Relaxed point defects in Ho2TeSiO4 (Pbcm)

Each is one defect in a periodic cell, named by the atoms that it adds and removes. Nearby atoms may have rearranged, and its site needn't be the most stable one. Unless it was free, the lattice is the bulk crystal's, which may come from another functional.

O in place of one Ho atom (Ho31O65Si16Te16, charge -4, atomic moments summing to 0.7 μB), loosely relaxed in r2SCAN:
128
Lattice="0 6.9335 -10.9916 0 6.9335 10.9916 12.1403 6.9335 0" pbc="T T T"
Te 2.7 10.082 -8.348
Te 9.624 13.16 -8.305
Ho 5.573 10.613 -8.183
O 1.175 8.838 -7.392
O 5.754 8.733 -6.803
O 6.424 12.254 -6.767
O 0.304 5.083 -6.702
O 11.313 15.524 -6.525
Si 0.669 8.546 -5.763
O 4.462 10.861 -5.832
O 10.381 10.859 -5.788
O 7.762 14.365 -5.769
Ho 2.294 5.172 -5.672
O 1.692 7.268 -5.516
Ho 3.622 8.569 -5.541
Si 6.737 8.657 -5.488
Si 5.389 12.142 -5.478
Ho 8.443 12.162 -5.49
Si 11.419 12.077 -5.444
O 4.419 6.463 -5.159
Ho 9.744 15.681 -5.185
O 1.626 9.852 -5.135
O 7.685 9.928 -5.135
O 10.444 13.326 -5.057
O 5.715 8.569 -4.198
O 6.4 12.085 -4.177
O 11.876 15.457 -4.163
O 0.293 5.048 -4.14
Ho 0.688 10.122 -2.913
Ho 0.679 3.24 -2.751
Te 3.567 4.222 -2.848
Ho 5.386 6.74 -2.762
Ho 6.715 10.199 -2.763
Te 9.613 11.1 -2.756
Ho 11.526 13.663 -2.784
Te 8.553 7.629 -2.744
Te 3.577 11.137 -2.742
Ho 5.372 13.663 -2.721
Te 2.539 7.665 -2.644
Te 8.518 14.523 -2.631
O 11.832 8.538 -1.37
O 0.303 11.989 -1.398
O 0.318 5.084 -1.304
O 6.406 5.12 -1.338
O 5.741 8.599 -1.3
O 6.383 12.016 -1.303
O 5.729 15.53 -1.297
O 11.826 15.526 -1.301
O 1.679 2.951 -0.421
O 10.491 6.404 -0.414
O 4.433 6.455 -0.373
O 7.741 9.916 -0.367
O 4.441 13.394 -0.383
O 7.731 16.86 -0.353
O 1.715 9.898 -0.308
O 10.501 13.391 -0.348
Si 11.436 18.975 -0.087
Si 0.702 1.682 -0.042
Ho 2.338 5.167 -0.043
Si 5.38 5.177 -0.044
Ho 8.434 5.187 -0.019
Ho 3.71 8.649 0.041
Si 0.698 8.674 -0.006
Si 6.763 8.676 -0.007
Ho 9.822 8.655 0.029
Si 5.376 12.126 0.001
Ho 8.437 12.112 -0.021
Si 11.437 12.098 0.007
Ho 3.691 15.548 0.038
Si 6.75 15.619 -0.004
Ho 2.295 12.118 0.107
Ho 9.793 15.559 0.062
O 4.389 3.928 0.194
O 10.385 10.888 0.228
O 1.724 14.32 0.165
O 10.38 17.766 0.218
O 1.643 7.401 0.395
O 7.716 7.409 0.352
O 4.392 10.894 0.394
O 7.695 14.351 0.39
O 11.778 8.84 1.151
O 0.322 11.981 1.167
O 0.335 5.247 1.27
O 6.397 5.243 1.258
O 5.751 8.77 1.292
O 6.416 12.199 1.28
O 5.754 15.731 1.302
O 11.815 15.698 1.293
Te 3.645 6.325 2.712
Ho 0.619 7.083 2.706
Ho 6.788 7.149 2.715
Te 9.658 13.123 2.718
Te 3.593 13.361 2.729
Ho 6.733 14.067 2.718
Ho 11.536 17.628 2.748
Te 2.496 9.734 2.763
Te 8.543 9.711 2.773
Ho 5.419 10.642 2.754
Te 8.585 16.607 2.765
Ho 11.663 10.137 2.925
O 0.336 5.214 4.17
O 5.749 8.722 4.194
O 6.426 12.233 4.195
O 11.794 15.684 4.178
O 1.629 7.368 5.08
O 4.445 10.881 5.065
O 10.422 10.925 5.186
O 7.737 14.352 5.162
Ho 2.353 5.091 5.411
Si 0.68 8.638 5.463
Ho 3.696 8.632 5.463
Si 6.741 8.657 5.503
Si 5.381 12.146 5.477
Ho 8.43 12.145 5.461
Si 11.448 12.145 5.457
Ho 9.775 15.614 5.497
O 4.389 6.444 5.823
O 1.675 9.871 5.82
O 10.502 13.423 5.815
O 7.647 9.948 5.904
O 0.335 5.12 6.748
O 5.713 8.556 6.795
O 6.389 12.074 6.784
O 11.814 15.511 6.773
Te 2.51 7.655 8.165
Ho 6.694 10.205 8.215
Te 9.616 11.095 8.173
Ho 11.503 13.638 8.227

O in place of one Si atom (Ho32O65Si15Te16, charge -2), relaxed in r2SCAN:
128
Lattice="0 6.9335 -10.9916 0 6.9335 10.9916 12.1403 6.9335 0" pbc="T T T"
Ho 0.53 7.339 -8.51
Ho 5.396 10.61 -8.254
Te 2.442 9.805 -8.211
Te 9.597 13.127 -8.234
O 0.32 5.31 -6.815
O 5.747 8.8 -6.812
O 6.381 12.23 -6.803
O 11.791 15.687 -6.737
O 4.39 10.905 -5.855
O 10.469 10.894 -5.867
O 1.692 7.434 -5.767
O 7.723 14.358 -5.848
Si 0.68 8.657 -5.472
Ho 3.691 8.704 -5.486
Si 6.75 8.676 -5.513
Ho 8.414 12.148 -5.505
Si 5.365 12.156 -5.502
Si 11.438 12.159 -5.524
Ho 9.775 15.616 -5.487
Ho 2.288 5.227 -5.418
O 4.383 6.453 -5.233
O 10.449 13.405 -5.166
O 1.633 9.931 -5.1
O 7.725 9.925 -5.145
O 0.298 5.143 -4.212
O 5.717 8.576 -4.227
O 6.385 12.069 -4.209
O 11.801 15.503 -4.168
Te 3.581 4.153 -2.771
Te 8.46 7.579 -2.804
Ho 0.651 10.203 -2.793
Ho 6.744 10.185 -2.752
Te 3.616 11.061 -2.772
Te 9.61 11.139 -2.796
Ho 11.478 13.645 -2.758
Ho 5.412 6.729 -2.728
Te 2.498 7.638 -2.737
Ho 5.389 13.665 -2.728
Te 8.548 14.577 -2.747
Ho 0.541 3.12 -2.553
O 11.473 8.625 -1.61
O 0.341 5.112 -1.28
O 6.398 5.112 -1.299
O 5.746 8.573 -1.286
O 0.329 12.021 -1.343
O 6.413 12.028 -1.317
O 5.742 15.513 -1.319
O 11.809 15.515 -1.319
O 1.682 2.919 -0.483
O 4.401 6.429 -0.362
O 10.447 6.417 -0.404
O 1.674 9.89 -0.386
O 7.748 9.925 -0.387
O 4.457 13.374 -0.368
O 10.489 13.408 -0.373
O 7.714 16.857 -0.352
Ho 2.368 12.041 -0.072
Si 11.438 19.051 -0.063
Si 5.379 5.18 -0.002
Ho 8.424 5.23 -0.019
Si 0.688 8.646 -0.024
Ho 3.73 8.607 0.031
Si 6.804 8.665 -0.008
Ho 10.03 8.679 -0.037
Si 5.411 12.12 -0.012
Ho 8.443 12.104 -0.017
Si 11.459 12.156 0.005
Si 6.732 15.6 -0.008
Ho 9.769 15.607 -0.016
O 1.486 1.595 0.148
Ho 2.354 5.107 0.067
Ho 3.589 15.54 0.057
O 1.657 7.392 0.349
O 10.457 10.927 0.337
O 7.723 14.351 0.348
O 10.481 17.799 0.338
O 4.411 3.93 0.37
O 7.733 7.394 0.369
O 4.403 10.897 0.373
O 0.313 12.287 1.211
O 0.324 5.291 1.308
O 6.393 5.276 1.296
O 5.756 8.756 1.282
O 6.428 12.2 1.283
O 5.746 15.675 1.314
O 11.815 15.687 1.274
O 2.556 13.688 1.422
O 11.408 8.728 1.6
Te 3.595 6.294 2.725
Ho 0.656 7.149 2.734
Ho 6.75 7.145 2.726
Te 2.494 9.795 2.687
Ho 11.392 10.549 2.709
Ho 5.446 10.59 2.744
Te 9.67 13.19 2.729
Ho 6.811 14.109 2.72
Te 8.566 16.647 2.736
Ho 11.49 17.588 2.727
Te 8.46 9.76 2.788
Te 3.752 13.316 2.982
O 11.821 15.722 4.135
O 0.32 5.325 4.194
O 5.708 8.738 4.209
O 6.364 12.245 4.186
O 1.671 7.451 5.091
O 4.398 10.879 5.113
O 10.454 10.899 5.14
O 7.716 14.361 5.079
Si 0.692 8.708 5.444
Ho 2.327 5.221 5.482
Ho 3.692 8.693 5.521
Si 6.737 8.667 5.499
Si 5.369 12.12 5.5
Ho 8.419 12.151 5.497
Si 11.438 12.153 5.48
Ho 9.787 15.623 5.484
O 4.382 6.47 5.834
O 1.694 9.935 5.776
O 10.445 13.399 5.822
O 7.689 9.929 5.885
O 11.797 15.53 6.704
O 0.318 5.124 6.769
O 5.719 8.571 6.798
O 6.38 12.06 6.79
Ho 6.715 10.184 8.245
Te 9.642 11.081 8.227
Te 2.432 7.558 8.279
Ho 11.416 13.744 8.258

O in place of one Si atom (Ho32O65Si15Te16, charge -4), relaxed in r2SCAN:
128
Lattice="0 6.9335 -10.9916 0 6.9335 10.9916 12.1403 6.9335 0" pbc="T T T"
Ho 0.649 7.301 -8.705
Ho 5.382 10.585 -8.287
Te 2.474 9.732 -8.222
Te 9.671 13.139 -8.166
O 5.768 8.766 -6.769
O 6.398 12.184 -6.799
O 11.858 15.654 -6.776
O 0.309 5.077 -6.706
O 7.763 14.302 -5.851
O 4.408 10.852 -5.849
O 1.713 7.341 -5.716
O 10.396 10.802 -5.592
Ho 8.419 12.045 -5.578
Ho 9.842 15.506 -5.596
Ho 2.329 5.125 -5.486
Si 0.737 8.615 -5.506
Ho 3.728 8.581 -5.534
Si 6.775 8.666 -5.459
Si 5.379 12.11 -5.499
Si 11.454 12.027 -5.404
O 4.483 6.437 -5.079
O 1.734 9.857 -5.142
O 7.759 9.908 -5.1
O 10.534 13.349 -5.127
O 5.737 8.598 -4.181
O 6.389 12.044 -4.198
O 11.855 15.523 -4.198
O 0.325 5.049 -4.108
Te 3.659 4.165 -2.805
Te 8.554 7.663 -2.774
Ho 11.623 13.7 -2.805
Te 8.626 14.596 -2.769
Ho 5.459 6.717 -2.74
Te 2.546 7.64 -2.703
Ho 0.701 10.183 -2.735
Ho 6.688 10.209 -2.689
Te 3.618 11.08 -2.736
Ho 5.395 13.658 -2.675
Te 9.419 11.645 -2.58
Ho 0.613 3.065 -2.33
O 10.553 10.075 -2.158
O 11.929 8.215 -1.444
O 6.448 5.114 -1.283
O 0.279 5.272 -1.251
O 5.781 8.597 -1.277
O 0.322 11.997 -1.319
O 6.398 12.051 -1.251
O 5.749 15.489 -1.308
O 11.838 15.509 -1.292
O 1.782 3.19 -0.469
O 4.48 6.473 -0.365
O 1.68 9.914 -0.359
O 7.774 9.933 -0.393
O 10.428 6.376 -0.288
Ho 10.25 8.76 -0.272
O 4.425 13.384 -0.338
O 7.699 16.824 -0.328
O 10.433 13.496 -0.159
Ho 2.384 5.176 -0.054
Si 5.415 5.199 0.007
Ho 8.453 5.233 0.021
Si 0.71 8.667 0.012
Ho 3.75 8.678 0.016
Si 6.838 8.669 0.011
Si 5.381 12.139 0.04
Ho 2.388 12.204 0.009
Ho 3.33 15.64 -0.032
Si 6.699 15.575 0.031
Ho 9.756 15.615 -0.013
Si 11.45 19.021 -0.027
Si 11.453 12.261 0.07
Ho 8.421 12.07 0.255
O 4.444 3.959 0.372
O 1.689 7.427 0.378
O 7.702 7.36 0.393
O 4.423 10.876 0.385
O 10.485 10.999 0.418
O 7.705 14.332 0.383
O 10.48 17.768 0.368
O 1.853 14.192 0.503
O 0.347 5.34 1.35
O 6.426 5.258 1.317
O 5.785 8.777 1.299
O 0.33 12.145 1.271
O 11.834 15.682 1.31
O 6.385 12.212 1.355
O 5.739 15.675 1.357
O 11.558 8.771 1.474
Ho 11.472 10.525 2.648
Te 3.628 6.242 2.724
Ho 6.765 7.135 2.704
Te 2.529 9.673 2.724
Ho 11.543 17.533 2.719
Ho 0.708 7.123 2.763
Te 8.506 9.746 2.755
Ho 5.426 10.593 2.802
Ho 6.71 14.085 2.797
Te 8.576 16.646 2.782
Te 3.633 13.142 2.882
Te 9.656 13.203 2.87
O 0.345 5.242 4.201
O 5.763 8.695 4.215
O 6.442 12.193 4.236
O 11.849 15.71 4.172
O 1.669 7.376 5.084
O 4.476 10.831 5.146
O 10.477 10.808 5.175
O 7.719 14.333 5.151
Ho 2.37 5.137 5.452
Ho 3.734 8.629 5.493
Si 6.784 8.613 5.512
Si 0.728 8.655 5.482
Ho 8.45 12.046 5.502
Si 5.417 12.101 5.53
Si 11.472 12.051 5.488
Ho 9.829 15.498 5.451
O 4.391 6.421 5.812
O 1.762 9.864 5.764
O 7.75 9.864 5.877
O 10.498 13.3 5.868
O 11.832 15.448 6.724
O 0.373 5.016 6.765
O 5.766 8.518 6.807
O 6.461 12.011 6.809
Te 2.522 7.573 8.194
Ho 11.525 13.64 8.201
Ho 6.707 10.177 8.283
Te 9.646 11.072 8.284

O in place of one Si atom (Ho32O65Si15Te16, charge -6), relaxed in r2SCAN:
128
Lattice="0 6.9335 -10.9916 0 6.9335 10.9916 12.1403 6.9335 0" pbc="T T T"
Ho 5.374 10.603 -8.36
Ho 0.479 7.213 -8.292
Te 2.439 9.817 -8.24
Te 9.579 13.091 -8.229
O 0.31 5.285 -6.778
O 5.755 8.849 -6.789
O 6.404 12.198 -6.806
O 11.772 15.749 -6.686
O 7.756 14.353 -5.851
O 1.665 7.436 -5.816
O 4.367 10.9 -5.819
O 10.48 10.902 -5.817
Ho 3.724 8.657 -5.582
Si 0.7 8.688 -5.461
Si 6.763 8.729 -5.492
Si 5.379 12.13 -5.516
Ho 8.422 12.161 -5.491
Si 11.46 12.159 -5.471
Ho 2.371 5.212 -5.436
Ho 9.796 15.69 -5.432
O 10.479 13.422 -5.156
O 1.667 9.945 -5.115
O 7.765 9.949 -5.113
O 4.537 6.492 -5.039
O 0.325 5.161 -4.173
O 5.718 8.69 -4.213
O 6.39 12.061 -4.211
O 11.828 15.518 -4.154
Ho 5.443 6.769 -2.797
Te 2.517 7.683 -2.772
Ho 0.685 10.163 -2.757
Te 9.598 11.167 -2.786
Te 8.555 14.576 -2.75
Te 3.608 4.312 -2.738
Te 8.518 7.58 -2.749
Ho 6.713 10.226 -2.722
Te 3.554 11.202 -2.719
Ho 5.378 13.722 -2.741
Ho 11.469 13.681 -2.744
Ho 0.589 3.255 -2.439
O 11.544 8.708 -1.528
O 5.761 15.49 -1.363
O 6.398 5.161 -1.309
O 0.284 5.258 -1.282
O 5.746 8.631 -1.299
O 0.123 11.625 -1.264
O 6.365 12.11 -1.301
O 11.802 15.487 -1.296
O 1.505 13.678 -1.086
O 1.657 3.144 -0.527
O 1.713 9.822 -0.373
O 7.711 9.985 -0.393
O 10.538 6.386 -0.331
O 4.443 6.528 -0.345
O 4.34 13.402 -0.339
O 10.42 13.418 -0.324
O 7.648 16.873 -0.34
Ho 8.399 5.274 -0.107
Ho 2.825 15.27 -0.124
Si 5.384 5.258 -0.008
Si 0.684 8.627 -0.002
Ho 3.722 8.666 -0.008
Si 6.804 8.7 -0.02
Ho 10.11 8.653 0.027
Ho 8.402 12.132 0.01
Si 5.335 12.179 -0.001
Si 11.435 12.194 0.03
Si 6.654 15.611 -0.001
Ho 9.693 15.596 0.029
Si 11.347 18.891 0.021
Ho 2.372 5.054 0.058
Ho 2.23 12.127 0.143
O 7.75 7.437 0.349
O 10.469 10.925 0.318
O 7.692 14.374 0.327
O 4.443 4.022 0.418
O 1.629 7.364 0.381
O 4.455 10.873 0.379
O 10.238 17.763 0.365
O 1.853 14.035 1.215
O 0.298 5.305 1.332
O 6.43 5.332 1.278
O 5.779 8.759 1.284
O 0.187 11.997 1.323
O 6.404 12.252 1.276
O 11.797 15.709 1.287
O 5.778 15.699 1.37
O 11.527 8.716 1.609
Te 2.513 9.762 2.644
Ho 6.769 7.154 2.705
Te 8.53 9.72 2.739
Ho 11.457 10.541 2.705
Ho 5.492 10.639 2.719
Te 9.628 13.132 2.716
Te 3.631 6.319 2.762
Ho 0.663 7.148 2.756
Ho 6.731 14.094 2.776
Te 8.559 16.583 2.816
Ho 11.428 17.513 2.827
Te 3.813 13.175 2.994
O 0.334 5.328 4.223
O 5.806 8.769 4.162
O 11.807 15.709 4.167
O 6.527 12.142 4.26
O 1.654 7.468 5
O 7.679 14.37 5.149
Ho 3.753 8.664 5.235
O 4.455 10.857 5.2
O 10.473 10.938 5.196
Si 0.728 8.743 5.448
Ho 2.35 5.24 5.515
Si 6.796 8.686 5.483
Si 5.426 12.127 5.493
Si 11.452 12.204 5.52
O 1.715 10.012 5.606
Ho 8.45 12.205 5.569
O 10.444 13.452 5.724
Ho 9.838 15.633 5.653
O 4.437 6.476 5.793
O 7.777 9.927 5.831
O 11.876 15.592 6.736
O 0.344 5.172 6.805
O 5.784 8.599 6.763
O 6.431 12.02 6.811
Te 2.678 7.932 7.845
Te 9.607 11.123 8.205
Ho 6.697 10.196 8.265
Ho 12.007 13.738 8.62

O in place of one Si atom (Ho32O65Si15Te16, charge -3, atomic moments summing to 0.6 μB), loosely relaxed in r2SCAN:
128
Lattice="0 6.9335 -10.9916 0 6.9335 10.9916 12.1403 6.9335 0" pbc="T T T"
Ho 0.6 7.12 -8.548
Ho 5.399 10.539 -8.23
Te 9.558 13.004 -8.21
Te 2.655 9.479 -7.945
O 0.311 5.23 -6.816
O 5.763 8.72 -6.755
O 6.384 12.198 -6.769
O 11.868 15.664 -6.756
O 7.757 14.363 -5.932
O 4.422 10.845 -5.803
O 10.446 10.857 -5.825
O 1.706 7.336 -5.659
Ho 2.318 5.162 -5.602
Ho 9.839 15.628 -5.624
Si 0.716 8.603 -5.47
Si 6.777 8.651 -5.467
Si 5.364 12.122 -5.468
Si 11.441 12.107 -5.52
Ho 8.408 12.176 -5.432
Ho 3.729 8.649 -5.294
O 7.737 9.926 -5.15
O 10.488 13.383 -5.172
O 4.426 6.445 -5.096
O 1.672 9.859 -5.023
O 0.298 5.085 -4.209
O 5.775 8.574 -4.151
O 6.383 12.07 -4.172
O 11.81 15.499 -4.176
Ho 0.669 10.188 -2.758
Te 3.593 11.031 -2.753
Te 9.581 11.137 -2.763
Ho 11.45 13.675 -2.836
Te 8.562 14.555 -2.835
Ho 5.457 6.707 -2.683
Te 2.505 7.511 -2.651
Te 8.508 7.57 -2.716
Ho 6.739 10.18 -2.703
Ho 0.45 3.213 -2.626
Ho 5.366 13.67 -2.636
O 2.428 3.711 -1.625
O 11.578 8.649 -1.553
O 5.767 15.518 -1.358
O 6.395 5.073 -1.276
O 0.213 5.26 -1.322
O 5.767 8.57 -1.273
O 0.308 12.031 -1.328
O 6.414 12.006 -1.291
O 11.812 15.485 -1.295
O 4.445 6.44 -0.394
O 7.743 9.905 -0.37
O 1.635 9.957 -0.375
O 4.438 13.331 -0.41
O 10.479 6.408 -0.332
O 10.293 13.435 -0.341
O 7.699 16.825 -0.323
Ho 9.717 15.635 -0.121
Si 5.351 5.151 0.016
Ho 8.414 5.236 -0.036
Ho 2.251 5.318 -0.047
Si 6.804 8.648 0.024
Si 0.683 8.7 0.008
Ho 3.717 8.709 -0.014
Ho 10.08 8.67 -0.017
Si 5.378 12.09 0.001
Ho 8.389 12.09 0.043
Ho 2.371 12.281 -0.05
Si 11.372 12.274 -0.015
Si 6.663 15.584 0.009
Si 11.441 19.004 -0.025
Ho 2.886 2.051 0.051
O 4.333 3.939 0.318
O 10.537 10.935 0.347
O 7.647 14.312 0.307
O 10.432 17.777 0.335
O 7.722 7.375 0.426
O 1.72 7.513 0.388
O 4.429 10.827 0.357
O 1.364 3.45 0.589
O 1.714 14.208 0.553
O 6.374 5.213 1.316
O 0.191 5.63 1.274
O 5.757 8.726 1.312
O 0.299 12.083 1.281
O 6.391 12.169 1.303
O 11.801 15.681 1.3
O 5.768 15.713 1.37
O 11.504 8.554 1.533
Ho 12.054 10.44 2.27
Te 3.558 6.148 2.733
Ho 6.728 7.104 2.74
Te 8.576 9.86 2.742
Ho 6.614 14.032 2.723
Ho 11.491 17.492 2.741
Ho 0.674 7.16 2.792
Te 2.521 9.645 2.783
Ho 5.442 10.554 2.759
Te 3.634 13.044 2.784
Te 9.492 13.065 2.792
Te 8.681 16.341 2.754
O 0.308 5.229 4.171
O 5.726 8.714 4.205
O 6.423 12.21 4.228
O 11.812 15.661 4.191
O 1.645 7.371 5.156
O 4.45 10.853 5.211
O 7.753 14.33 5.221
O 10.397 10.875 5.307
Ho 2.327 5.126 5.455
Si 0.689 8.646 5.491
Ho 3.704 8.622 5.542
Si 6.765 8.647 5.492
Si 5.398 12.142 5.5
Si 11.44 12.097 5.478
Ho 8.433 12.126 5.571
Ho 9.787 15.607 5.58
O 4.345 6.418 5.833
O 1.672 9.89 5.806
O 10.486 13.384 5.82
O 7.706 9.914 5.866
O 0.338 5.084 6.767
O 5.76 8.498 6.787
O 6.376 12.017 6.832
O 11.788 15.519 6.754
Te 3.767 10.928 7.931
Te 2.437 7.59 8.293
Ho 6.802 10.125 8.276
Te 9.658 11.084 8.3
Ho 11.486 13.731 8.315

Te in place of one Ho atom (Ho31O64Si16Te17, charge +1), relaxed in r2SCAN:
128
Lattice="0 6.9335 -10.9916 0 6.9335 10.9916 12.1403 6.9335 0" pbc="T T T"
Te 1.193 7.395 -8.242
Te 2.476 9.959 -8.243
Ho 5.544 10.561 -8.246
Te 9.722 13.193 -8.245
O 5.735 8.745 -6.79
O 6.391 12.223 -6.803
O 0.41 5.056 -6.672
O 11.791 15.866 -6.745
O 1.647 7.474 -5.934
O 7.747 14.336 -5.86
O 4.418 10.876 -5.828
O 10.421 10.865 -5.784
Si 0.662 8.728 -5.486
Si 6.76 8.66 -5.494
Si 5.381 12.142 -5.497
Ho 8.446 12.127 -5.499
Si 11.458 12.077 -5.46
Ho 9.784 15.587 -5.528
Ho 2.327 5.185 -5.413
Ho 3.739 8.753 -5.375
O 4.386 6.466 -5.152
O 1.682 9.93 -5.086
O 7.72 9.919 -5.136
O 10.521 13.373 -5.132
O 5.744 8.575 -4.191
O 6.398 12.065 -4.199
O 11.805 15.517 -4.186
O 0.315 5.089 -4.13
Ho 5.43 6.71 -2.751
Te 2.457 7.546 -2.793
Ho 0.638 10.18 -2.751
Te 3.615 11.032 -2.751
Ho 11.436 13.654 -2.756
Te 8.535 14.567 -2.753
Ho 0.638 3.246 -2.746
Te 3.617 4.098 -2.747
Te 8.536 7.631 -2.742
Ho 6.752 10.195 -2.743
Te 9.634 11.101 -2.734
Ho 5.431 13.644 -2.747
O 0.313 12.023 -1.369
O 0.297 5.112 -1.304
O 6.397 5.13 -1.3
O 5.744 8.566 -1.306
O 11.805 8.583 -1.311
O 6.386 12.055 -1.28
O 5.744 15.51 -1.309
O 11.81 15.523 -1.305
O 1.683 2.996 -0.411
O 10.519 6.44 -0.366
O 1.692 9.896 -0.396
O 10.46 13.411 -0.373
O 7.721 16.854 -0.361
O 4.39 6.458 -0.34
O 7.714 9.916 -0.349
O 4.385 13.399 -0.346
Ho 2.324 5.261 -0.111
Ho 3.719 8.702 -0.084
Ho 2.328 12.119 -0.089
Ho 3.738 15.686 -0.127
Si 0.663 1.793 -0.012
Si 5.38 5.208 -0.002
Ho 8.446 5.196 -0.002
Si 6.76 8.646 -0.004
Si 0.695 8.665 -0.013
Ho 9.784 8.656 0.032
Si 5.358 12.145 0.01
Ho 8.412 12.137 -0.011
Si 11.414 12.146 -0.009
Si 6.759 15.595 -0.005
Ho 9.783 15.609 0
Si 11.457 19.01 -0.039
O 4.417 3.943 0.329
O 1.675 7.409 0.316
O 10.401 10.922 0.338
O 10.418 17.799 0.284
O 7.749 7.405 0.362
O 4.384 10.887 0.361
O 7.727 14.344 0.366
O 1.651 14.407 0.432
O 11.791 8.931 1.247
O 0.41 11.989 1.171
O 0.295 5.296 1.28
O 6.391 5.289 1.303
O 5.732 8.703 1.29
O 6.343 12.234 1.331
O 5.735 15.679 1.291
O 11.833 15.695 1.291
Te 3.434 5.979 2.746
Ho 0.597 7.118 2.748
Ho 6.814 7.106 2.745
Te 2.595 9.516 2.748
Te 8.514 9.716 2.749
Ho 5.455 10.513 2.746
Ho 11.408 10.639 2.746
Te 3.584 13.137 2.745
Te 9.651 13.202 2.748
Ho 6.783 14.087 2.746
Te 8.585 16.657 2.748
Ho 11.581 17.587 2.746
O 0.296 5.296 4.212
O 5.732 8.703 4.201
O 6.343 12.235 4.161
O 11.833 15.697 4.202
O 4.386 10.887 5.132
O 7.727 14.341 5.128
O 1.673 7.409 5.176
O 10.402 10.921 5.154
Si 6.76 8.644 5.496
Si 0.694 8.665 5.506
Si 5.359 12.146 5.483
Ho 8.412 12.134 5.501
Si 11.415 12.144 5.502
Ho 9.784 15.607 5.496
Ho 2.324 5.261 5.601
Ho 3.72 8.701 5.575
O 4.391 6.458 5.833
O 7.712 9.914 5.844
O 1.691 9.896 5.891
O 10.462 13.41 5.866
O 0.297 5.111 6.797
O 5.743 8.564 6.799
O 6.387 12.055 6.773
O 11.81 15.524 6.799
Ho 6.752 10.194 8.233
Te 9.631 11.102 8.227
Ho 11.435 13.654 8.247
Te 2.458 7.543 8.283

Te in place of one Ho atom (Ho31O64Si16Te17, charge +3), loosely relaxed in r2SCAN:
128
Lattice="0 6.9335 -10.9916 0 6.9335 10.9916 12.1403 6.9335 0" pbc="T T T"
Te 1.2 7.425 -8.244
Te 2.446 9.996 -8.241
Ho 5.469 10.577 -8.244
Te 9.356 12.47 -8.246
O 5.755 8.786 -6.814
O 6.361 12.193 -6.784
O 0.4 5.068 -6.66
O 11.772 15.876 -6.732
O 1.649 7.485 -5.937
O 7.759 14.329 -5.854
O 4.38 10.875 -5.817
O 10.402 10.88 -5.676
Si 0.655 8.728 -5.485
Si 6.76 8.698 -5.498
Si 5.358 12.127 -5.477
Si 11.444 12.1 -5.455
Ho 2.32 5.213 -5.383
Ho 3.723 8.761 -5.36
Ho 9.782 15.695 -5.409
Ho 8.427 12.211 -5.276
O 4.391 6.472 -5.167
O 10.495 13.412 -5.218
O 1.671 9.934 -5.078
O 7.733 9.947 -5.143
O 5.742 8.595 -4.198
O 6.366 12.05 -4.166
O 11.807 15.519 -4.173
O 0.294 5.13 -4.118
Te 3.612 4.091 -2.76
Ho 5.4 6.708 -2.766
Te 2.454 7.542 -2.804
Ho 0.657 10.19 -2.755
Te 8.519 14.51 -2.752
Ho 0.657 3.257 -2.741
Te 8.519 7.576 -2.743
Ho 6.721 10.181 -2.705
Te 3.613 11.022 -2.735
Te 9.644 11.045 -2.662
Ho 5.401 13.642 -2.73
Ho 11.46 13.659 -2.729
O 0.294 12.065 -1.377
O 0.286 5.114 -1.282
O 6.365 5.116 -1.33
O 5.752 8.555 -1.3
O 11.808 8.587 -1.324
O 6.382 12.063 -1.271
O 5.742 15.53 -1.297
O 11.827 15.528 -1.323
O 1.672 3 -0.417
O 4.383 6.453 -0.358
O 1.694 9.911 -0.407
O 10.464 13.445 -0.384
O 10.496 6.479 -0.276
O 7.694 9.928 -0.325
O 4.389 13.405 -0.327
O 7.734 16.883 -0.35
Ho 8.427 5.282 -0.224
Ho 2.323 5.262 -0.111
Ho 3.721 8.707 -0.108
Ho 9.782 8.764 -0.088
Ho 2.321 12.145 -0.113
Ho 3.722 15.694 -0.136
Ho 9.807 15.671 -0.093
Si 0.656 1.795 -0.012
Si 5.357 5.193 -0.019
Si 6.763 8.635 0.011
Si 0.716 8.663 -0.031
Si 5.354 12.14 0.02
Ho 8.401 12.214 -0.04
Si 11.406 12.18 0.013
Si 6.76 15.634 0.003
Si 11.444 19.034 -0.041
O 10.403 17.813 0.181
O 4.378 3.942 0.322
O 1.699 7.412 0.292
O 7.761 7.398 0.36
O 4.388 10.882 0.375
O 10.367 10.989 0.417
O 1.651 14.418 0.44
O 7.722 14.387 0.393
O 11.771 8.942 1.235
O 0.401 12.002 1.165
O 0.279 5.326 1.306
O 6.36 5.26 1.287
O 5.726 8.679 1.299
O 6.346 12.228 1.344
O 5.754 15.721 1.319
O 11.865 15.692 1.276
Te 3.429 5.983 2.748
Ho 0.615 7.112 2.75
Ho 6.687 7.054 2.749
Te 2.64 9.479 2.748
Te 8.61 9.465 2.749
Ho 5.489 10.477 2.748
Ho 11.389 10.639 2.748
Te 3.557 13.089 2.749
Te 9.583 13.353 2.749
Ho 6.667 14.05 2.747
Te 8.853 16.619 2.749
Ho 11.842 17.519 2.747
O 0.279 5.325 4.192
O 5.726 8.679 4.198
O 6.346 12.229 4.152
O 11.865 15.695 4.22
O 4.389 10.883 5.121
O 10.368 10.987 5.081
O 7.722 14.385 5.106
O 1.697 7.412 5.202
Si 6.763 8.633 5.486
Si 0.716 8.664 5.527
Si 5.354 12.141 5.475
Ho 8.401 12.212 5.534
Si 11.406 12.178 5.484
Ho 2.323 5.261 5.606
Ho 3.722 8.708 5.602
Ho 9.806 15.668 5.589
O 7.694 9.926 5.824
O 4.384 6.453 5.853
O 1.693 9.912 5.903
O 10.466 13.443 5.882
O 0.286 5.112 6.779
O 5.751 8.554 6.797
O 6.383 12.062 6.766
O 11.827 15.529 6.819
Ho 6.721 10.181 8.2
Te 9.644 11.045 8.159
Ho 11.46 13.658 8.224
Te 2.454 7.543 8.297
